Relaxed surfaces of Pt2SiGe (Pmn21)

Miller indices refer to the conventional cell with roughly a = 3.7 Å, b = 5.7 Å, c = 6.1 Å. A slab's termination, or an adsorbate's site, needn't be the most stable one. Unless it was free, the lattice is the bulk crystal's, which may come from another functional.

A (101) slab (6 Ge, 12 Pt and 6 Si atoms), relaxed in RPBE with the first 8 atoms held:
24
Lattice="5.84 0 0 0 7.1288 0 0 0 22.6308" pbc="T T F"
Ge 2.549 2.887 10.261
Ge 3.291 6.451 10.261
Pt 1.407 0.775 11.137
Pt 4.433 4.34 11.137
Pt 4.474 1.36 11.49
Pt 1.366 4.925 11.49
Si 0.39 2.82 12.369
Si 5.45 6.385 12.369
Ge 3.31 1.025 7.073
Ge 2.53 4.59 7.073
Pt 1.416 2.462 8.146
Pt 4.424 6.026 8.146
Pt 4.378 3.112 8.352
Pt 1.462 6.677 8.352
Si 5.449 1.016 9.071
Si 0.391 4.58 9.071
Ge 2.562 1.078 13.501
Ge 3.278 4.642 13.501
Pt 4.48 2.542 14.354
Pt 1.36 6.106 14.354
Pt 1.406 3.189 14.503
Pt 4.434 6.754 14.503
Si 0.406 1.071 15.359
Si 5.434 4.636 15.359

A (101) slab (6 Ge, 12 Pt and 6 Si atoms), relaxed in RPBE with the first 14 atoms held:
24
Lattice="5.84 0 0 0 7.1288 0 0 0 22.6308" pbc="T T F"
Si 0.406 1.071 6.022
Si 5.434 4.636 6.022
Pt 1.406 3.189 6.878
Pt 4.434 6.754 6.878
Pt 4.48 2.542 7.027
Pt 1.36 6.106 7.027
Ge 2.562 1.078 7.88
Ge 3.278 4.642 7.88
Si 0.39 2.82 9.011
Si 5.45 6.385 9.011
Pt 4.474 1.36 9.891
Pt 1.366 4.925 9.891
Pt 1.407 0.775 10.244
Pt 4.433 4.34 10.244
Ge 2.615 2.856 11.046
Ge 3.225 6.42 11.046
Si 5.44 1.004 12.293
Si 0.4 4.568 12.293
Pt 4.383 3.101 13.019
Pt 1.457 6.665 13.019
Pt 1.432 2.453 13.159
Pt 4.408 6.017 13.159
Ge 3.307 1.007 14.272
Ge 2.533 4.571 14.272

A (101) slab with H added as an adsorbate (6 Ge, 1 H, 12 Pt and 6 Si atoms), relaxed in RPBE with the first 14 atoms held:
25
Lattice="5.84 0 0 0 7.1288 0 0 0 22.6308" pbc="T T F"
Ge 3.31 1.025 5.823
Ge 2.53 4.59 5.823
Pt 1.416 2.462 6.896
Pt 4.424 6.026 6.896
Pt 4.378 3.112 7.102
Pt 1.462 6.677 7.102
Si 5.449 1.016 7.821
Si 0.391 4.58 7.821
Ge 2.549 2.887 9.011
Ge 3.291 6.451 9.011
Pt 1.407 0.775 9.887
Pt 4.433 4.34 9.887
Pt 4.474 1.36 10.24
Pt 1.366 4.925 10.24
Si 0.331 2.854 11.048
Si 5.512 6.417 11.022
Ge 2.513 1.095 12.242
Ge 3.262 4.668 12.257
Pt 4.455 2.57 13.049
Pt 4.438 6.781 13.137
Pt 1.378 3.201 13.211
Pt 1.358 6.13 13.161
Si 0.379 1.104 14.04
Si 5.424 4.659 14.076
H 5.096 4.674 15.539

A (101) slab with H added as an adsorbate (6 Ge, 1 H, 12 Pt and 6 Si atoms), relaxed in RPBE with the first 14 atoms held:
25
Lattice="5.84 0 0 0 7.1288 0 0 0 22.6308" pbc="T T F"
Si 0.406 1.071 6.022
Si 5.434 4.636 6.022
Pt 1.406 3.189 6.878
Pt 4.434 6.754 6.878
Pt 4.48 2.542 7.027
Pt 1.36 6.106 7.027
Ge 2.562 1.078 7.88
Ge 3.278 4.642 7.88
Si 0.39 2.82 9.011
Si 5.45 6.385 9.011
Pt 4.474 1.36 9.891
Pt 1.366 4.925 9.891
Pt 1.407 0.775 10.244
Pt 4.433 4.34 10.244
Ge 2.612 2.846 11.031
Ge 3.234 6.429 11.037
Si 5.379 0.998 12.298
Si 0.338 4.551 12.29
Pt 1.41 6.649 12.987
Pt 1.396 2.439 13.14
Pt 4.341 3.083 13.067
Pt 4.382 6.025 13.183
Ge 2.509 4.582 14.145
Ge 3.245 0.986 14.302
H 2.163 4.56 15.661

A (101) slab with CO added as an adsorbate (1 C, 6 Ge, 1 O, 12 Pt and 6 Si atoms), relaxed in RPBE with the first 14 atoms held:
26
Lattice="5.84 0 0 0 7.1288 0 0 0 22.6308" pbc="T T F"
Ge 3.31 1.025 5.823
Ge 2.53 4.59 5.823
Pt 1.416 2.462 6.896
Pt 4.424 6.026 6.896
Pt 4.378 3.112 7.102
Pt 1.462 6.677 7.102
Si 5.449 1.016 7.821
Si 0.391 4.58 7.821
Ge 2.549 2.887 9.011
Ge 3.291 6.451 9.011
Pt 1.407 0.775 9.887
Pt 4.433 4.34 9.887
Pt 4.474 1.36 10.24
Pt 1.366 4.925 10.24
Si 0.374 2.833 10.916
Si 5.509 6.416 11
Ge 2.647 1.29 12.193
Ge 3.367 4.552 12.355
Pt 1.434 6.209 12.998
Pt 1.257 3.273 13.056
Pt 4.465 6.935 13.091
Si 0.493 1.112 13.943
Si 5.493 4.915 14.041
Pt 5.3 2.861 15.104
C 4.245 2.595 16.642
O 3.61 2.445 17.599

A (101) slab with CO added as an adsorbate (1 C, 6 Ge, 1 O, 12 Pt and 6 Si atoms), relaxed in RPBE with the first 14 atoms held:
26
Lattice="5.84 0 0 0 7.1288 0 0 0 22.6308" pbc="T T F"
Ge 3.31 1.025 5.823
Ge 2.53 4.59 5.823
Pt 1.416 2.462 6.896
Pt 4.424 6.026 6.896
Pt 4.378 3.112 7.102
Pt 1.462 6.677 7.102
Si 5.449 1.016 7.821
Si 0.391 4.58 7.821
Ge 2.549 2.887 9.011
Ge 3.291 6.451 9.011
Pt 1.407 0.775 9.887
Pt 4.433 4.34 9.887
Pt 4.474 1.36 10.24
Pt 1.366 4.925 10.24
Si 0.347 2.844 11.032
Si 5.514 6.425 11.036
Ge 2.507 1.08 12.243
Ge 3.236 4.655 12.199
Pt 4.432 2.548 13.07
Pt 1.359 6.128 13.131
Pt 1.386 3.174 13.201
Pt 4.422 6.767 13.181
Si 5.419 4.636 13.938
Si 0.361 1.09 14.089
C 5.147 4.595 15.776
O 4.945 4.565 16.916

A (101) slab (6 Ge, 12 Pt and 6 Si atoms), relaxed in RPBE with the first 14 atoms held:
24
Lattice="5.84 0 0 0 7.1288 0 0 0 22.6308" pbc="T T F"
Ge 3.31 1.025 5.823
Ge 2.53 4.59 5.823
Pt 1.416 2.462 6.896
Pt 4.424 6.026 6.896
Pt 4.378 3.112 7.102
Pt 1.462 6.677 7.102
Si 5.449 1.016 7.821
Si 0.391 4.58 7.821
Ge 2.549 2.887 9.011
Ge 3.291 6.451 9.011
Pt 1.407 0.775 9.887
Pt 4.433 4.34 9.887
Pt 4.474 1.36 10.24
Pt 1.366 4.925 10.24
Si 0.324 2.856 11.049
Si 5.517 6.42 11.049
Ge 2.555 1.101 12.239
Ge 3.288 4.665 12.24
Pt 4.474 2.563 13.09
Pt 1.369 6.127 13.089
Pt 1.39 3.212 13.182
Pt 4.452 6.778 13.183
Si 0.405 1.098 14.073
Si 5.439 4.664 14.074
